Relaxed structures from a DFT study of interstitial H near the interface of amorphous Al2O3 on amorphous InGaZn4O7

They can include metastable forms and reference structures, such as a clean host or a free molecule. Learned potentials proposed many of the starting structures, and made any amorphous part.

A periodic cell (Al52Ga11HIn11O155Zn44, charge -1), relaxed in HSE06:
274
Lattice="11 0 0 0 11 0 0 0 25.5228" pbc="T T T"
Zn 0.538 1.273 0.029
Zn 3.607 4.402 0.016
O 5.613 3.968 0.125
O 8.425 7.555 0.13
Al 10.681 4.581 0.335
Zn 10.418 8.015 0.44
Zn 5.129 8.551 0.373
Ga 6.655 0.431 0.498
In 7.373 5.631 0.532
Zn 2.164 7 0.477
O 6.991 9.65 0.58
O 3.273 8.873 0.748
Zn 8.637 2.209 1.442
O 3.031 5.571 1.395
O 6.035 7.099 1.444
O 4.012 1.859 1.641
O 10.45 1.411 1.65
O 7.763 3.954 2.006
O 6.901 1.275 2.106
O 10.912 4.383 2.113
In 7.823 8.363 2.065
O 9.855 9.017 2.116
O 1.213 7.514 2.233
In 5.748 3.131 2.31
Zn 4.455 6.446 2.412
Zn 1.417 5.582 2.631
Zn 2.606 8.937 2.622
Zn 10.554 10.749 2.6
O 8.689 6.457 2.831
Ga 3.124 0.958 3.009
O 1.739 10.674 2.993
Zn 0.323 2.596 3.078
O 4.844 4.783 3.332
Zn 10.821 8.023 3.503
In 9.024 4.478 3.675
H 8.854 6.924 3.687
O 3.955 7.902 3.654
O 4.491 0.015 3.787
O 2.196 2.419 3.753
O 7.256 9.383 3.761
Zn 6.445 0.621 3.921
O 9.762 2.613 4.236
O 5.739 2.492 4.36
O 2.057 5.521 4.487
Zn 5.476 8.848 4.483
O 10.201 10.627 4.547
In 3.331 3.857 4.743
Zn 5.757 5.637 4.817
O 9.283 7.712 4.974
O 1.024 8.388 4.997
Zn 1.113 10.372 4.952
Zn 2.711 7.325 5.115
Ga 8.627 9.727 5.11
O 7.641 4.961 5.252
O 7.672 0.331 5.446
O 6.315 7.286 5.63
Zn 4.249 0.402 5.682
In 0.302 4.94 5.695
Zn 9.306 1.508 5.826
Ga 8.026 6.68 5.968
O 2.366 0.212 6.142
O 4.663 4.588 6.099
In 6.415 3.179 6.238
O 5.177 9.748 6.158
O 1.794 3.602 6.594
In 10.727 8.134 6.695
O 3.297 7.77 6.892
O 9.054 9.41 6.942
O 5.264 1.471 6.985
Zn 1.489 1.663 7.006
Zn 6.594 10.9 7.034
O 8.122 2.389 7.2
Zn 5.276 8.208 7.323
O 0.542 6.293 7.397
O 10.65 1.436 7.471
Zn 2.751 9.635 7.465
O 8.667 6.783 7.682
O 0.878 9.356 7.839
Zn 4.677 5.172 7.978
O 6.243 4.085 8.213
Zn 2.26 6.904 8.267
Zn 9.688 2.849 8.496
Ga 1.953 3.87 8.457
Zn 4.212 1.228 8.587
O 5.586 6.789 8.569
O 6.586 9.726 8.554
Zn 10.95 10.836 8.624
In 8.314 8.673 8.849
O 2.518 2.153 8.853
Zn 7.014 2.452 8.889
Zn 7.308 5.689 8.869
Zn 10.235 5.732 8.889
O 3.804 10.36 8.926
O 3.077 5.155 9.072
O 8.775 4.478 9.347
O 0.375 4.006 9.362
O 9.463 10.172 9.785
O 5.658 1.477 9.938
O 2.515 7.688 9.969
O 8.601 2.075 10.116
Zn 5.693 10.342 10.215
O 1.142 0.032 10.262
O 10.559 7.07 10.253
O 7.607 7.272 10.291
Zn 5.592 7.398 10.405
In 2.825 9.66 10.666
Ga 8.563 0.418 10.899
In 2.123 1.744 10.954
Ga 8.436 3.717 11.113
Ga 1.153 7.271 11.089
Zn 3.487 5.181 11.164
Zn 0.388 4.446 11.333
O 4.761 8.919 11.281
Ga 5.378 2.526 11.407
O 6.612 3.919 11.374
Zn 10.781 10.007 11.379
O 3.681 3.242 11.478
O 7.113 10.586 11.525
Zn 9.03 7.045 11.59
O 3.47 0.37 11.807
O 9.591 4.99 11.835
O 4.974 6.193 11.915
O 1.19 8.845 12.035
O 1.721 5.768 12.083
O 9.802 0.438 12.245
O 0.71 2.708 12.152
O 9.393 8.656 12.662
Zn 6.471 5.336 12.784
O 8.464 2.679 12.912
Zn 4.715 7.878 12.971
Zn 7.75 9.602 13.041
Ga 10.189 2.013 13.135
O 5.593 1.694 13.155
Al 4.09 0.567 13.415
O 7.977 6.26 13.631
Zn 0.017 8.61 13.681
Zn 9.661 5.351 13.771
O 3.001 7.559 13.892
Al 2.009 6.088 14.026
Ga 7.108 2.454 14.117
Zn 1.554 2.748 14.13
Zn 4.301 3.27 14.085
O 6.317 8.349 14.114
O 3.155 1.686 14.292
O 6.176 4.096 14.35
O 2.727 4.453 14.257
O 0.237 6.709 14.256
O 4.206 10.023 14.343
O 10.546 3.813 14.396
O 0.172 1.331 14.478
O 7.199 10.652 14.634
O 1.227 9.674 14.834
Al 2.839 8.954 14.944
Al 7.545 7.336 14.974
Al 5.772 9.779 15.25
Al 0.36 0.042 15.565
O 7.782 1.907 15.777
O 8.997 7.863 15.863
Al 8.114 0.2 15.991
O 4.337 5.701 16.019
O 1.836 6.033 16.017
O 9.708 10.455 15.97
Al 10.751 3.805 16.111
Al 5.886 4.796 16.056
Al 0.203 6.725 16.07
O 4.578 3.257 16.167
Al 2.959 4.442 16.155
O 6.801 6.392 16.241
O 1.481 3.284 16.279
O 5.31 0.179 16.563
O 10.102 5.453 16.61
O 3.155 8.44 16.591
O 6.312 8.909 16.701
O 7.382 4.176 16.982
Al 9.718 8.989 16.964
O 0.902 0.55 17.079
Al 4.827 1.795 17.111
O 0.317 8.215 17.065
O 9.837 2.903 17.247
Al 3.468 6.505 17.388
Al 1.603 2.019 17.535
Al 7.952 2.56 17.522
Al 8.532 5.39 17.536
O 7.72 0.006 17.732
Al 6.393 7.467 17.787
Al 1.904 8.669 17.834
O 3.272 1.547 17.942
O 3.057 4.734 17.942
Al 6.06 10.252 17.97
O 6.157 2.344 18.206
O 4.984 6.585 18.428
O 7.745 6.599 18.574
O 2.386 7.203 18.621
O 9.475 9.444 18.669
O 2.213 10.043 18.849
O 1.074 2.948 18.937
O 8.778 1.902 19.081
Al 10.181 3.083 19.103
O 9.147 4.582 19.096
O 5.976 8.831 19.074
Al 8.924 0.142 19.236
O 5.073 0.133 19.328
Al 3.317 0.357 19.25
Al 2.487 4.191 19.489
Al 5.717 3.088 19.72
O 6.42 4.685 20.048
Al 5.156 5.921 20.047
O 3.918 3.093 20.094
O 1.109 5.295 20.08
Al 8.159 5.633 20.142
O 0.717 8.417 20.138
Al 9.993 8.518 20.06
O 10.669 0.256 20.259
Al 2.002 6.963 20.331
Al 1.175 10.151 20.419
O 9.311 7.013 20.451
Al 5.018 8.634 20.543
O 3.54 5.565 20.621
O 7.756 10.798 20.563
O 2.438 0.437 20.791
Al 6.101 0.326 20.861
O 10.507 3.021 20.956
O 3.297 8.32 20.967
O 5.878 2.05 21.14
O 5.832 7.144 21.145
Al 0.548 4.357 21.43
O 5.295 9.96 21.649
Al 10.737 1.414 21.672
O 9.539 9.192 21.652
Al 4.218 2.598 21.823
O 2.166 3.746 22.032
O 8.393 5.525 21.999
O 1.816 6.642 22.141
Al 9.039 7.271 22.179
Al 8.388 10.444 22.241
O 0.955 10.065 22.336
Al 3.255 5.324 22.488
Al 2.343 0.3 22.586
O 9.246 1.074 22.55
Al 2.969 8.04 22.744
O 3.95 1.125 22.774
O 4.68 4.05 22.774
O 1.058 1.601 22.95
O 7.618 7.926 22.934
O 6.833 0.295 22.972
O 10.78 4.818 22.968
Al 5.96 7.199 23.008
O 4.205 6.798 23.122
O 7.56 3.343 23.348
Al 8.962 4.56 23.324
O 10.438 7.484 23.265
Al 10.616 9.298 23.341
Al 5.069 10.525 23.374
Al 7.895 1.625 23.543
O 3.267 9.807 23.453
Al 0.824 6.363 23.693
Al 1.658 3.278 23.776
Al 6.034 4.177 23.896
O 8.938 9.873 23.916
O 2.255 5.085 24.075
O 6.525 5.836 24.064
O 5.758 8.814 24.073
O 1.969 7.83 24.251
Al 7.669 8.788 24.535
O 3.065 2.753 24.732
O 0.334 9.557 25.01
Al 2.156 9.55 24.981
O 5.072 0.383 25.053
O 0.412 3.173 25.08
O 9.062 4.694 25.104
O 7.988 1.443 25.259
O 2.215 0.316 25.411
Al 3.648 1.339 25.508
O 0.286 6.201 25.47

A periodic cell (Al104Ga22HIn22O310Zn88, charge +1), relaxed in HSE06:
547
Lattice="11 11 0 -11 11 0 0 0 25.5228" pbc="T T T"
Zn 3.589 4.42 0.027
Al -7.372 12.346 0.037
Al 3.612 12.332 0.032
Zn 3.589 15.332 0.087
Zn 0.553 1.316 0.185
O -2.439 7.755 0.165
Zn 0.551 12.34 0.182
O 5.529 14.86 0.165
O -5.393 15.015 0.175
Zn 2.389 17.849 0.165
O -2.434 18.737 0.197
Al -0.301 4.575 0.328
Zn 5.069 8.633 0.337
Al -0.337 15.601 0.318
Zn 2.225 6.98 0.372
Zn -0.485 7.902 0.413
Zn -5.898 8.628 0.363
Zn -0.426 18.956 0.4
O 6.995 9.737 0.529
Ga -4.35 11.489 0.494
Ga 6.64 11.51 0.476
O -3.996 9.722 0.567
In -3.62 16.721 0.569
In -3.413 5.822 0.659
O -7.803 8.781 0.738
O 3.198 8.84 0.769
O 3.01 5.618 1.422
O -4.986 7.195 1.417
O 6.019 7.192 1.41
Zn -2.376 13.269 1.429
Zn 8.631 13.28 1.415
O 2.993 16.605 1.427
O -7.019 12.868 1.692
O 3.966 12.856 1.685
O -0.56 1.536 1.831
O -0.554 12.56 1.836
In 7.737 8.499 2.048
H -1.566 17.507 2.047
O -3.213 3.968 2.06
O -0.122 4.47 2.115
O 0.878 7.594 2.09
In -3.246 8.446 2.105
O -4.128 12.347 2.105
O 6.877 12.344 2.095
O -3.228 14.948 2.101
O -0.185 15.522 2.114
O 0.758 18.622 2.161
In -5.284 14.173 2.298
In 5.742 14.189 2.267
Zn 4.458 6.522 2.395
Zn 4.465 17.525 2.381
O -2.338 6.58 2.542
Zn 1.343 16.759 2.543
O -2.412 17.49 2.509
Zn 1.369 5.694 2.571
Zn -8.64 8.875 2.563
Zn 2.363 8.905 2.616
Zn -0.258 10.896 2.818
Zn 10.755 10.882 2.816
O -1.458 9.361 2.937
O -1.47 20.34 2.934
O -9.3 10.662 2.991
O 1.694 10.689 3.028
Ga -7.942 11.945 3.041
Ga 3.063 11.959 3.044
Zn 0.345 2.785 3.149
Zn 0.36 13.808 3.137
O -6.107 15.876 3.321
O 4.884 15.874 3.299
Zn -0.503 7.696 3.536
In -2.048 4.819 3.634
O -7.218 7.913 3.612
O 3.8 7.914 3.622
O 6.957 9.547 3.617
O -4.044 9.567 3.631
In -2.071 15.686 3.717
Zn -0.41 18.835 3.742
O 2.191 2.439 3.786
O -6.588 11.008 3.833
O 4.414 11.016 3.841
O 2.195 13.462 3.775
Zn -4.681 11.618 3.853
Zn 6.31 11.65 3.852
O 1.971 5.456 4.442
Zn -5.722 8.941 4.44
Zn 5.279 8.951 4.437
O -5.459 13.526 4.38
O 5.567 13.542 4.356
O 1.965 16.479 4.422
In 3.44 3.852 4.647
Ga -2.358 9.994 4.585
Ga 8.632 10.002 4.573
In 3.442 14.875 4.621
O -0.781 3.379 4.689
O -0.743 14.349 4.712
Zn -5.235 5.714 4.833
O -0.727 11.14 4.796
O 10.276 11.143 4.785
O 0.925 8.365 4.863
Zn -5.248 16.72 4.871
O -1.055 17.246 4.944
O -1.024 6.285 5.012
O 0.958 19.381 5.018
Zn 2.61 7.312 5.084
Zn 2.64 18.314 5.102
O -3.411 5.015 5.277
Zn 0.987 10.3 5.28
O 7.669 11.403 5.342
O -3.422 15.998 5.305
Zn -10.037 10.325 5.366
O -3.328 11.405 5.359
O -4.653 7.364 5.564
O 6.388 7.365 5.569
In 0.397 4.823 5.736
Zn -6.726 11.485 5.715
Zn 4.264 11.474 5.727
In 0.413 15.851 5.729
O -1.994 19.582 5.678
O -2.068 8.602 5.751
Ga -2.878 6.851 5.905
Zn 9.434 12.557 5.921
Ga -2.84 17.856 5.903
Zn -1.574 12.515 5.957
O -6.357 15.632 6.097
O 4.643 15.638 6.078
O -5.927 9.74 6.2
O 5.094 9.74 6.194
O -8.567 11.248 6.227
O 2.418 11.233 6.211
In -4.564 14.201 6.208
In 6.453 14.218 6.181
In -0.264 7.916 6.597
O 1.829 3.599 6.681
O 1.815 14.598 6.677
In -0.272 18.954 6.749
O 3.264 7.728 6.849
O -7.728 7.731 6.872
Zn -4.372 10.794 6.916
Zn 6.633 10.812 6.916
O -5.622 12.449 7.034
O 5.379 12.455 7.022
Zn 1.528 12.674 7.035
Zn 1.546 1.681 7.06
O 8.189 13.439 7.138
Zn -5.64 8.135 7.247
Zn 5.363 8.143 7.245
O -2.809 13.448 7.151
O 0.572 6.155 7.419
O 0.737 9.487 7.438
Zn 2.791 9.587 7.449
O 0.578 17.152 7.43
Zn -8.177 9.597 7.455
O 0.748 20.547 7.49
O -0.284 1.496 7.592
O -0.288 12.471 7.603
O -2.248 6.913 7.723
O -2.18 17.98 7.715
Zn 4.689 5.118 7.984
Zn 4.693 16.111 7.97
Zn 2.335 6.792 8.235
O -4.747 15.035 8.207
O 6.263 15.037 8.183
Zn 2.363 17.781 8.253
O -4.238 9.617 8.441
O 6.769 9.626 8.435
Zn -1.298 2.869 8.546
Ga 1.978 3.851 8.541
O -5.39 6.745 8.548
O 5.625 6.752 8.541
Ga 1.977 14.841 8.534
Zn 0.052 10.826 8.647
Zn -6.754 12.196 8.598
Zn 4.241 12.19 8.582
Zn -1.286 13.859 8.555
Zn 0.055 21.886 8.687
Zn -3.688 5.627 8.845
Zn -3.99 13.365 8.819
Zn 7 13.367 8.806
O -7.148 10.314 8.947
O 3.847 10.305 8.926
O -8.431 13.138 8.916
O 2.563 13.126 8.898
Zn -3.703 16.613 8.887
Zn -0.746 5.725 8.964
Zn -0.735 16.713 8.987
O 3.125 5.136 9.127
O 3.128 16.121 9.123
In -2.659 8.512 9.151
In 8.332 8.533 9.196
O -2.207 4.471 9.345
O -2.205 15.475 9.341
O 0.402 4.023 9.428
O 0.405 15.011 9.434
O -1.486 10.131 9.693
O 9.524 10.145 9.705
O 2.348 7.757 9.846
O -5.299 12.407 9.945
O 5.693 12.402 9.938
O 2.34 18.764 9.851
Zn -5.293 10.235 10.095
Zn 5.701 10.244 10.087
O -2.422 13.048 10.087
O 8.565 13.047 10.08
O -0.546 7.135 10.271
O -9.817 10.986 10.287
O 1.179 10.965 10.254
O -0.546 18.14 10.274
O -3.453 7.09 10.419
Zn -5.461 7.273 10.411
Zn 5.529 7.279 10.405
O -3.454 18.079 10.424
In -8.145 9.621 10.708
In 2.853 9.616 10.696
Ga -2.424 11.373 10.825
Ga 8.574 11.382 10.833
In -8.837 12.705 11.006
In 2.148 12.691 10.983
Ga -2.573 3.682 11.115
Ga 1.094 7.269 11.065
Ga -2.562 14.677 11.123
Ga 1.094 18.274 11.075
Zn 3.475 5.109 11.25
O -6.234 8.838 11.248
O 4.766 8.845 11.241
Zn 3.479 16.102 11.249
O 7.204 10.345 11.339
Zn 0.411 4.406 11.396
Zn -0.208 9.974 11.408
O -3.808 10.374 11.361
Ga -5.58 13.474 11.406
Ga 5.408 13.473 11.398
O -4.381 14.899 11.357
O 6.607 14.896 11.356
Zn 0.423 15.399 11.406
Zn -0.204 20.992 11.431
O -7.279 14.188 11.515
O 3.706 14.179 11.496
Zn -2.011 6.958 11.74
O -1.398 4.937 11.85
O -7.501 11.32 11.829
O 3.485 11.316 11.822
O -1.388 15.935 11.848
Zn -2.007 17.955 11.75
O -6.049 6.142 11.956
O 4.954 6.147 11.951
O 1.206 8.815 12.048
O 1.713 5.778 12.051
O 1.715 16.778 12.053
O 1.207 19.82 12.057
O 0.734 2.666 12.168
O -1.202 11.429 12.175
O 9.786 11.439 12.191
O 0.735 13.653 12.163
O -1.584 8.655 12.654
O -1.581 19.657 12.656
Zn -4.525 5.296 12.788
Zn -4.524 16.3 12.786
O -2.542 2.641 12.891
O -2.532 13.639 12.897
Zn -6.261 7.851 12.99
Zn 4.736 7.856 12.986
Zn -3.246 9.586 13.032
Zn 7.756 9.589 13.031
Ga -0.809 1.991 13.142
O -5.357 12.632 13.139
O 5.635 12.628 13.13
Ga -0.805 12.974 13.132
Al -6.87 11.538 13.43
Al 4.119 11.537 13.421
O -2.998 6.24 13.62
O -2.992 17.241 13.614
Zn 0.03 8.581 13.7
Zn 0.031 19.581 13.708
Zn -1.332 5.286 13.806
Zn -1.327 16.284 13.808
O 3.013 7.541 13.887
O 3.015 18.539 13.892
Al 2.012 6.08 14.041
Al 2.016 17.077 14.045
O -4.652 8.331 14.111
O 6.35 8.334 14.102
Ga -3.879 13.424 14.123
Ga 7.116 13.42 14.119
Zn -6.688 14.263 14.082
Zn 4.311 14.257 14.091
Zn 1.573 2.691 14.161
O 2.725 4.437 14.235
O 0.228 6.67 14.239
Zn 1.569 13.693 14.16
O 2.73 15.435 14.238
O 0.232 17.671 14.241
O -6.767 9.99 14.348
O 4.231 9.99 14.341
O -7.803 12.668 14.291
O 3.192 12.666 14.289
O -4.812 15.069 14.341
O 6.184 15.064 14.345
O 0.205 1.247 14.425
O -0.474 3.729 14.402
O 0.198 12.249 14.432
O -0.455 14.736 14.4
O -3.781 10.64 14.616
O 7.216 10.648 14.608
O 1.243 9.632 14.849
O 1.246 20.632 14.856
Al -3.431 7.316 14.982
Al -8.137 8.925 14.957
Al 2.86 8.927 14.953
Al -3.43 18.32 14.975
Al -5.202 9.764 15.259
Al 5.796 9.768 15.251
Al -10.629 11.006 15.569
Al 0.37 11.003 15.57
O -3.199 12.89 15.774
O 7.798 12.891 15.771
O -1.96 18.829 15.846
O -1.96 7.827 15.852
O 4.343 5.692 16.007
O 1.828 6.019 15.996
O -1.284 10.424 15.969
O 9.715 10.425 15.962
Al -2.871 11.183 15.99
Al 8.128 11.184 15.985
O 4.346 16.69 16.019
O 1.828 17.011 15.999
Al -0.243 3.777 16.118
Al 2.963 4.441 16.147
Al 0.19 6.713 16.064
Al -0.237 14.779 16.117
Al -5.108 15.778 16.058
Al 5.895 15.776 16.064
Al 0.194 17.71 16.065
O -4.189 6.375 16.236
O -6.408 14.248 16.164
O 4.588 14.245 16.168
Al 2.965 15.438 16.155
O -4.19 17.377 16.226
O 1.492 3.264 16.262
O 1.495 14.262 16.269
O -0.896 5.422 16.592
O -7.817 8.411 16.6
O 3.181 8.416 16.597
O -5.665 11.165 16.559
O 5.328 11.167 16.556
O -0.897 16.423 16.588
O -4.638 8.899 16.706
O 6.368 8.905 16.694
O -3.607 4.157 16.984
Al -1.272 8.966 16.975
O -3.606 15.16 16.977
Al -1.27 19.966 16.968
O 0.328 8.193 17.073
O -10.099 11.549 17.072
O 0.909 11.543 17.07
Al -6.159 12.784 17.112
Al 4.836 12.784 17.117
O 0.328 19.189 17.074
O -1.154 2.879 17.252
O -1.15 13.881 17.252
Al 3.495 6.499 17.395
Al 3.506 17.494 17.409
Al 1.617 2.007 17.533
Al -2.454 5.367 17.545
Al 1.615 13.004 17.538
Al -3.039 13.541 17.528
Al 7.959 13.537 17.529
Al -2.456 16.371 17.536
O -3.264 11.012 17.733
O 7.734 11.017 17.728
Al -4.583 7.455 17.798
Al 6.412 7.46 17.784
Al 1.917 8.655 17.834
Al 1.919 19.647 17.834
O 3.062 4.734 17.928
O -7.716 12.534 17.936
O 3.283 12.539 17.95
O 3.069 15.727 17.939
Al -4.917 10.243 17.977
Al 6.079 10.248 17.969
O -4.834 13.341 18.209
O 6.162 13.339 18.212
O -5.985 6.567 18.445
O 5.011 6.568 18.425
O -3.225 6.594 18.571
O 2.409 7.196 18.625
O -3.23 17.6 18.56
O 2.411 18.19 18.627
O -1.52 9.434 18.674
O -1.518 20.439 18.665
O -8.787 10.034 18.836
O 2.211 10.036 18.845
O 1.09 2.947 18.925
O 1.089 13.943 18.933
Al -0.807 3.075 19.105
O -1.834 4.577 19.101
O -5.01 8.821 19.083
O 5.975 8.826 19.066
O -2.213 12.903 19.092
O 8.784 12.902 19.093
Al -0.808 14.08 19.105
O -1.836 15.582 19.094
Al -2.063 11.143 19.239
Al 8.937 11.143 19.236
Al -7.675 11.338 19.239
O -5.917 11.128 19.317
O 5.081 11.131 19.321
Al 3.321 11.341 19.252
Al 2.499 4.189 19.474
Al 2.501 15.182 19.485
Al -5.27 14.105 19.716
Al 5.732 14.103 19.722
O -4.558 4.695 20.061
O 1.134 5.289 20.078
Al -5.817 5.935 20.083
Al 5.18 5.939 20.063
Al -1.002 8.508 20.068
O -7.068 14.114 20.09
O 3.934 14.111 20.12
O -4.56 15.699 20.052
O 1.134 16.289 20.075
Al -2.826 16.634 20.138
O 0.729 19.412 20.148
Al -0.995 19.515 20.056
Al -2.823 5.626 20.152
O 0.723 8.411 20.154
Al 2.019 6.958 20.331
O -0.329 11.254 20.266
O 10.674 11.253 20.26
Al 2.025 17.952 20.332
Al -9.82 10.149 20.412
Al 1.176 10.145 20.424
O -1.678 7.002 20.468
Al 5.028 8.654 20.549
O -1.678 18.011 20.452
O 3.565 5.583 20.632
Al -5.954 8.644 20.568
O -3.246 10.815 20.558
O 7.754 10.808 20.555
O 3.566 16.581 20.649
Al -4.901 11.348 20.846
Al 6.102 11.344 20.845
O -8.553 11.425 20.78
O 2.441 11.422 20.791
O -0.467 3.022 20.945
O -0.473 14.034 20.949
O -7.686 8.333 20.97
O 3.305 8.339 20.971
O -5.115 13.068 21.139
O 5.902 13.066 21.144
O -5.156 7.157 21.201
O 5.847 7.171 21.167
Al 0.574 4.349 21.427
Al 0.563 15.365 21.429
O -1.484 9.189 21.65
O -1.477 20.195 21.641
Al -0.25 1.422 21.668
O -5.701 9.992 21.655
O 5.297 9.989 21.651
Al -0.256 12.429 21.667
Al -6.772 13.627 21.826
Al 4.269 13.629 21.852
O 2.194 3.749 22.044
O -2.626 5.544 22.024
O -2.625 16.555 22.007
O 1.831 6.638 22.135
O 2.17 14.783 22.075
O 1.826 17.634 22.136
Al -1.976 7.292 22.191
Al -2.596 10.491 22.224
Al 8.401 10.488 22.224
Al -1.98 18.306 22.172
O -10.047 10.077 22.346
O 0.944 10.078 22.362
Al 3.277 5.339 22.493
O -1.762 12.128 22.527
O 9.24 12.122 22.525
Al 3.278 16.337 22.515
Al -8.649 11.318 22.57
Al 2.343 11.323 22.58
Al -8.03 8.077 22.727
Al 2.971 8.068 22.738
O -7.047 12.15 22.769
O 3.954 12.151 22.775
O -6.301 15.071 22.798
O 4.708 15.078 22.829
O 1.075 1.613 22.938
O 1.063 12.623 22.936
O -0.21 4.809 22.963
Al 5.961 7.24 23.036
O -3.369 7.923 23.012
O 7.63 7.943 22.992
O -4.161 11.328 22.996
O 6.839 11.322 22.995
O -0.226 15.828 22.969
O 4.207 6.828 23.144
Al -5.031 7.216 23.086
O -6.802 6.836 23.178
Al -2.038 4.58 23.337
O -0.565 7.489 23.271
Al -2.057 15.6 23.332
O -0.582 18.503 23.268
Al -0.385 20.32 23.345
Al -0.39 9.306 23.362
Al -5.928 10.57 23.376
Al 5.064 10.566 23.371
O -3.442 14.379 23.385
O 7.558 14.38 23.397
O -7.741 9.847 23.477
O 3.254 9.845 23.477
Al -3.097 12.658 23.546
Al 7.902 12.66 23.54
Al 0.82 6.354 23.648
Al 0.787 17.366 23.633
Al 1.669 3.261 23.776
Al 1.636 14.269 23.779
O -2.041 9.947 23.891
O 8.966 9.94 23.889
Al -4.962 15.215 23.934
Al 6.045 15.214 24.002
O 2.285 5.088 24.08
O -5.244 8.871 24.081
O 5.748 8.859 24.07
O 2.288 16.118 24.118
O -4.472 16.879 24.116
O -4.475 5.876 24.222
O 1.939 7.864 24.213
O 1.904 18.89 24.181
Al -3.301 8.885 24.545
Al 7.71 8.873 24.539
O 2.993 13.727 24.773
O -7.939 13.754 24.768
Al -8.873 9.571 24.991
Al 2.112 9.566 24.991
O 0.42 3.154 25.104
O -1.915 4.732 25.119
O 0.293 9.531 25.073
O -5.945 11.416 25.076
O 5.04 11.403 25.072
O 0.373 14.177 25.098
O -1.961 15.771 25.122
O 0.304 20.575 25.059
O -2.988 12.484 25.271
O 8.021 12.476 25.263
O 0.349 6.147 25.417
O 0.344 17.169 25.422
O -8.807 11.317 25.505
O 2.165 11.315 25.49
